Relaxed crystal structures

MgAl2Se4 (Fd-3m), relaxed in HSE06:
{"group": "Fd-3m", "origin": 2, "cell": {"a": 10.746}, "sites": [["Mg", "8a", 0.125, 0.125, 0.125], ["Al", "16d", 0.5, 0.5, 0.5], ["Se", "32e", 0.2618, 0.2618, 0.2618]]}

Al4C3 (Fd-3m), relaxed in HSE06:
{"group": "Fd-3m", "origin": 2, "cell": {"a": 8.538}, "sites": [["C", "8a", 0.125, 0.125, 0.125], ["C", "16d", 0.5, 0.5, 0.5], ["Al", "32e", 0.2614, 0.2614, 0.2614]]}
